Relaxed structures: P63/mmc Zn(0001) on P-4m2 AlInAs2(100) [zincblende (110)]

16 cells of Zn(0001) on 4 of AlInAs2(100), with [14-50] along [011]; the film is strained by +3.8% and −1.7% in the plane and −2.6% along its normal. The learned potential PET-MAD placed the film on the substrate, for up to three pairs of terminations. DFT then relaxed up to 6 Å on each side of the interface, with the rest of the substrate held and the rest of the film rigid, and the same atoms of each slab alone.

The interface (Al24As48In24Zn80), relaxed in r2SCAN+rVV10:
176
Lattice="4.1398 5.8982 0 -12.4194 5.8982 0 0 0 48" pbc="T T F"
As -0.004 1.471 6.631
As -8.284 7.369 6.631
As -4.144 7.369 6.631
As -0.004 7.369 6.631
Al -2.074 2.555 7.374
Al -10.353 8.454 7.374
Al -6.213 8.454 7.374
Al -2.074 8.454 7.374
In 0.002 0.035 8.863
In -8.278 5.933 8.863
In -4.138 5.933 8.863
In 0.002 5.933 8.863
As -6.209 4.321 9.041
As -2.07 4.321 9.041
As 2.07 4.321 9.041
As -6.209 10.22 9.041
As 0 1.577 11.028
As -8.28 7.475 11.028
As -4.14 7.475 11.028
As 0 7.475 11.028
Al -2.07 2.933 11.083
Al -10.35 8.831 11.083
Al -6.21 8.831 11.083
Al -2.07 8.831 11.083
In 0 0 13.126
As -6.21 4.297 13.126
As -2.07 4.297 13.126
As 2.07 4.297 13.126
In -8.28 5.898 13.126
In -4.14 5.898 13.126
In 0 5.898 13.126
As -6.21 10.195 13.126
As 0 1.601 15.196
Al -6.21 2.949 15.196
Al -2.07 2.949 15.196
Al 2.07 2.949 15.196
As -8.28 7.499 15.196
As -4.14 7.499 15.196
As 0 7.499 15.196
Al -6.21 8.847 15.196
In 0 0 17.266
As -6.21 4.297 17.266
As -2.07 4.297 17.266
As 2.07 4.297 17.266
In -8.28 5.898 17.266
In -4.14 5.898 17.266
In 0 5.898 17.266
As -6.21 10.195 17.266
As 0 1.601 19.336
Al -6.21 2.949 19.336
Al -2.07 2.949 19.336
Al 2.07 2.949 19.336
As -8.28 7.499 19.336
As -4.14 7.499 19.336
As 0 7.499 19.336
Al -6.21 8.847 19.336
In 0 0 21.406
As -6.21 4.297 21.406
As -2.07 4.297 21.406
As 2.07 4.297 21.406
In -8.28 5.898 21.406
In -4.14 5.898 21.406
In 0 5.898 21.406
As -6.21 10.195 21.406
As 0 1.601 23.476
Al -6.21 2.949 23.476
Al -2.07 2.949 23.476
Al 2.07 2.949 23.476
As -8.28 7.499 23.476
As -4.14 7.499 23.476
As 0 7.499 23.476
Al -6.21 8.847 23.476
As -6.206 4.318 25.506
As -2.071 4.296 25.509
As 2.071 4.341 25.493
As -6.186 10.223 25.505
In -12.399 5.91 25.561
In -8.262 5.927 25.574
In -4.131 5.906 25.566
In -0.013 5.912 25.569
Al -2.058 2.904 27.523
Al -6.213 2.969 27.547
Al 2.081 3.011 27.539
Al -6.158 8.883 27.55
As 0.054 1.621 27.631
As -4.118 7.502 27.65
As -8.259 7.603 27.607
As -0.023 7.497 27.665
As -6.238 4.364 29.533
As -2.09 4.183 29.572
As 2.095 4.352 29.561
As -6.072 10.178 29.615
In -12.337 5.885 29.691
In -4.109 5.874 29.723
In -8.238 6.044 29.689
In -0.042 5.881 29.757
Zn -2.367 2.683 31.622
Zn -6.841 3.627 31.842
Zn -5.323 8.879 31.753
Zn 2.659 3.91 31.965
Zn -3.463 7.062 32.235
Zn -0.811 7.781 32.211
Zn -0.636 0.815 32.283
Zn -7.9 8.058 32.253
Zn -7.199 10.639 32.311
Zn 0.142 3.315 32.434
Zn -4.216 4.402 32.416
Zn -1.596 5.218 32.426
Zn -8.608 5.478 32.441
Zn 1.008 5.988 32.405
Zn -6.015 6.332 32.384
Zn -10.475 7.302 32.355
Zn -5.734 4.791 34.544
Zn -2.061 1.148 34.631
Zn 0.488 1.835 34.635
Zn -3.883 2.952 34.603
Zn -1.328 3.698 34.609
Zn -8.289 4.026 34.58
Zn 1.311 4.436 34.574
Zn -3.116 5.564 34.596
Zn -10.111 5.868 34.606
Zn -0.481 6.325 34.632
Zn -7.527 6.662 34.63
Zn -4.89 7.407 34.6
Zn -2.325 8.137 34.563
Zn -9.324 8.505 34.578
Zn -6.72 9.198 34.566
Zn -8.555 11.06 34.599
Zn -0.618 0.747 36.839
Zn -2.429 2.59 36.839
Zn 0.158 3.327 36.839
Zn -6.828 3.696 36.839
Zn 2.746 4.064 36.839
Zn -4.24 4.433 36.839
Zn -1.653 5.17 36.839
Zn -8.639 5.539 36.839
Zn 0.934 5.907 36.839
Zn -6.051 6.276 36.839
Zn -3.464 7.013 36.839
Zn -10.45 7.382 36.839
Zn -0.877 7.751 36.839
Zn -7.863 8.119 36.839
Zn -5.275 8.857 36.839
Zn -7.087 10.7 36.839
Zn -2.06 1.137 39.094
Zn 0.528 1.874 39.094
Zn -3.871 2.98 39.094
Zn -1.284 3.717 39.094
Zn -8.269 4.086 39.094
Zn 1.304 4.454 39.094
Zn -5.682 4.823 39.094
Zn -3.095 5.56 39.094
Zn -10.081 5.929 39.094
Zn -0.507 6.298 39.094
Zn -7.493 6.666 39.094
Zn -4.906 7.403 39.094
Zn -2.318 8.141 39.094
Zn -9.304 8.509 39.094
Zn -6.717 9.247 39.094
Zn -8.528 11.09 39.094
Zn -0.606 0.752 41.437
Zn -2.418 2.595 41.437
Zn 0.17 3.332 41.437
Zn -6.816 3.701 41.437
Zn 2.757 4.07 41.437
Zn -4.229 4.438 41.437
Zn -1.641 5.176 41.437
Zn -8.627 5.544 41.437
Zn 0.946 5.913 41.437
Zn -6.04 6.282 41.437
Zn -3.453 7.019 41.437
Zn -10.438 7.387 41.437
Zn -0.865 7.756 41.437
Zn -7.851 8.125 41.437
Zn -5.264 8.862 41.437
Zn -7.075 10.705 41.437

The strained slab of P63/mmc Zn(0001) alone (Zn80), relaxed in r2SCAN+rVV10:
80
Lattice="4.1398 5.8982 0 -12.4194 5.8982 0 0 0 22.4" pbc="T T F"
Zn -0.586 0.721 6.622
Zn -2.397 2.564 6.622
Zn 0.19 3.301 6.622
Zn -6.796 3.67 6.622
Zn 2.778 4.038 6.622
Zn -4.208 4.407 6.622
Zn -1.621 5.144 6.622
Zn -8.607 5.513 6.622
Zn 0.966 5.882 6.622
Zn -6.019 6.25 6.622
Zn -3.432 6.988 6.622
Zn -10.418 7.356 6.622
Zn -0.845 7.725 6.622
Zn -7.831 8.094 6.622
Zn -5.243 8.831 6.622
Zn -7.054 10.674 6.622
Zn -2.044 1.11 8.974
Zn 0.543 1.847 8.974
Zn -3.855 2.953 8.974
Zn -1.268 3.69 8.974
Zn -8.254 4.059 8.974
Zn 1.319 4.428 8.974
Zn -5.666 4.796 8.974
Zn -3.079 5.534 8.974
Zn -10.065 5.902 8.974
Zn -0.492 6.271 8.974
Zn -7.478 6.64 8.974
Zn -4.89 7.377 8.974
Zn -2.303 8.114 8.974
Zn -9.289 8.483 8.974
Zn -6.701 9.22 8.974
Zn -8.512 11.063 8.974
Zn -0.591 0.731 11.198
Zn -2.402 2.574 11.198
Zn 0.185 3.311 11.198
Zn -6.801 3.68 11.198
Zn 2.773 4.049 11.198
Zn -4.213 4.417 11.198
Zn -1.626 5.154 11.198
Zn -8.612 5.523 11.198
Zn 0.961 5.892 11.198
Zn -6.025 6.26 11.198
Zn -3.437 6.998 11.198
Zn -10.423 7.366 11.198
Zn -0.85 7.735 11.198
Zn -7.836 8.104 11.198
Zn -5.248 8.841 11.198
Zn -7.059 10.684 11.198
Zn -2.033 1.121 13.454
Zn 0.555 1.858 13.454
Zn -3.844 2.964 13.454
Zn -1.256 3.701 13.454
Zn -8.242 4.07 13.454
Zn 1.331 4.439 13.454
Zn -5.655 4.807 13.454
Zn -3.068 5.545 13.454
Zn -10.054 5.913 13.454
Zn -0.48 6.282 13.454
Zn -7.466 6.651 13.454
Zn -4.879 7.388 13.454
Zn -2.292 8.125 13.454
Zn -9.277 8.494 13.454
Zn -6.69 9.231 13.454
Zn -8.501 11.074 13.454
Zn -0.58 0.736 15.797
Zn -2.391 2.579 15.797
Zn 0.197 3.317 15.797
Zn -6.789 3.685 15.797
Zn 2.784 4.054 15.797
Zn -4.202 4.423 15.797
Zn -1.614 5.16 15.797
Zn -8.6 5.529 15.797
Zn 0.973 5.897 15.797
Zn -6.013 6.266 15.797
Zn -3.426 7.003 15.797
Zn -10.412 7.372 15.797
Zn -0.838 7.74 15.797
Zn -7.824 8.109 15.797
Zn -5.237 8.846 15.797
Zn -7.048 10.69 15.797

The interface (Al24As48In24Zn80), relaxed in r2SCAN+rVV10:
176
Lattice="4.1398 5.8982 0 -12.4194 5.8982 0 0 0 48" pbc="T T F"
As -6.212 4.077 6.814
As -2.072 4.077 6.814
As 2.068 4.077 6.814
As -6.212 9.975 6.814
In -8.281 5.458 7.468
In -4.142 5.458 7.468
In -0.002 5.458 7.468
In -8.281 11.357 7.468
Al -2.068 2.947 8.995
Al -10.348 8.846 8.995
Al -6.208 8.846 8.995
Al -2.068 8.846 8.995
As 0.001 1.599 9.06
As -8.278 7.498 9.06
As -4.139 7.498 9.06
As 0.001 7.498 9.06
As -6.206 4.267 11.117
As -2.066 4.267 11.117
As 2.074 4.267 11.117
As -6.206 10.165 11.117
In -8.275 5.884 11.155
In -4.136 5.884 11.155
In 0.004 5.884 11.155
In -8.275 11.782 11.155
As 0 1.601 13.201
Al -6.21 2.949 13.201
Al -2.07 2.949 13.201
Al 2.07 2.949 13.201
As -8.28 7.499 13.201
As -4.14 7.499 13.201
As 0 7.499 13.201
Al -6.21 8.847 13.201
In 0 0 15.271
As -6.21 4.297 15.271
As -2.07 4.297 15.271
As 2.07 4.297 15.271
In -8.28 5.898 15.271
In -4.14 5.898 15.271
In 0 5.898 15.271
As -6.21 10.195 15.271
As 0 1.601 17.34
Al -6.21 2.949 17.34
Al -2.07 2.949 17.34
Al 2.07 2.949 17.34
As -8.28 7.499 17.34
As -4.14 7.499 17.34
As 0 7.499 17.34
Al -6.21 8.847 17.34
In 0 0 19.41
As -6.21 4.297 19.41
As -2.07 4.297 19.41
As 2.07 4.297 19.41
In -8.28 5.898 19.41
In -4.14 5.898 19.41
In 0 5.898 19.41
As -6.21 10.195 19.41
As 0 1.601 21.48
Al -6.21 2.949 21.48
Al -2.07 2.949 21.48
Al 2.07 2.949 21.48
As -8.28 7.499 21.48
As -4.14 7.499 21.48
As 0 7.499 21.48
Al -6.21 8.847 21.48
In 0 0 23.55
As -6.21 4.297 23.55
As -2.07 4.297 23.55
As 2.07 4.297 23.55
In -8.28 5.898 23.55
In -4.14 5.898 23.55
In 0 5.898 23.55
As -6.21 10.195 23.55
As 0.001 1.571 25.627
Al -6.201 2.948 25.607
Al -2.055 2.937 25.61
Al 2.058 2.934 25.614
As -8.285 7.508 25.609
As -4.125 7.501 25.606
As 0.008 7.51 25.597
Al -6.2 8.831 25.605
As -6.221 4.35 27.635
In -4.114 5.862 27.63
In 0.017 5.892 27.638
In -8.254 11.685 27.636
As -2.04 4.294 27.666
As 2.048 4.26 27.7
In -8.306 5.896 27.658
As -6.164 10.137 27.685
As 0.004 7.543 29.649
As -0.041 1.462 29.722
Al -6.17 2.987 29.657
Al -2.037 2.953 29.733
As -4.025 7.42 29.727
As -8.285 7.475 29.739
Al -6.166 8.76 29.743
Al 2.02 2.902 29.767
Zn -8.39 11.614 31.748
Zn -3.069 6.036 31.796
Zn -0.477 6.676 31.927
Zn -1.21 4.172 32.003
Zn 1.392 4.903 32.024
Zn -3.727 3.497 32.118
Zn -5.643 5.167 32.097
Zn -7.441 6.988 32.065
Zn -6.628 9.795 32.089
Zn 0.691 2.386 32.229
Zn -4.967 7.826 32.203
Zn -9.177 9.065 32.184
Zn -8.204 4.488 32.307
Zn -9.99 6.373 32.274
Zn -2.238 8.591 32.314
Zn -2.005 1.512 32.35
Zn -1.592 5.602 34.349
Zn -0.481 1.168 34.38
Zn -2.293 3.06 34.44
Zn 0.262 3.798 34.435
Zn -4.127 4.893 34.422
Zn 0.984 6.328 34.433
Zn -5.963 6.706 34.422
Zn -3.405 7.421 34.367
Zn -10.323 7.856 34.445
Zn -0.752 8.178 34.367
Zn -7.753 8.577 34.363
Zn -7.007 11.132 34.44
Zn -6.693 4.14 34.507
Zn 2.823 4.54 34.458
Zn -8.515 6.004 34.461
Zn -5.207 9.3 34.473
Zn -1.972 1.571 36.661
Zn 0.615 2.308 36.661
Zn -3.783 3.414 36.661
Zn -1.196 4.151 36.661
Zn -8.182 4.52 36.661
Zn 1.392 4.889 36.661
Zn -5.594 5.257 36.661
Zn -3.007 5.995 36.661
Zn -9.993 6.363 36.661
Zn -0.42 6.732 36.661
Zn -7.406 7.101 36.661
Zn -4.818 7.838 36.661
Zn -2.231 8.575 36.661
Zn -9.217 8.944 36.661
Zn -6.629 9.681 36.661
Zn -8.441 11.524 36.661
Zn -0.53 1.181 38.917
Zn -2.341 3.024 38.917
Zn 0.246 3.761 38.917
Zn -6.74 4.13 38.917
Zn 2.833 4.499 38.917
Zn -4.153 4.867 38.917
Zn -1.565 5.605 38.917
Zn -8.551 5.973 38.917
Zn 1.022 6.342 38.917
Zn -5.964 6.71 38.917
Zn -3.376 7.448 38.917
Zn -10.362 7.816 38.917
Zn -0.789 8.185 38.917
Zn -7.775 8.554 38.917
Zn -5.188 9.291 38.917
Zn -6.999 11.134 38.917
Zn -1.984 1.565 41.26
Zn 0.604 2.303 41.26
Zn -3.795 3.409 41.26
Zn -1.207 4.146 41.26
Zn -8.193 4.515 41.26
Zn 1.38 4.883 41.26
Zn -5.606 5.252 41.26
Zn -3.019 5.989 41.26
Zn -10.004 6.358 41.26
Zn -0.431 6.726 41.26
Zn -7.417 7.095 41.26
Zn -4.83 7.832 41.26
Zn -2.242 8.57 41.26
Zn -9.228 8.938 41.26
Zn -6.641 9.676 41.26
Zn -8.452 11.519 41.26
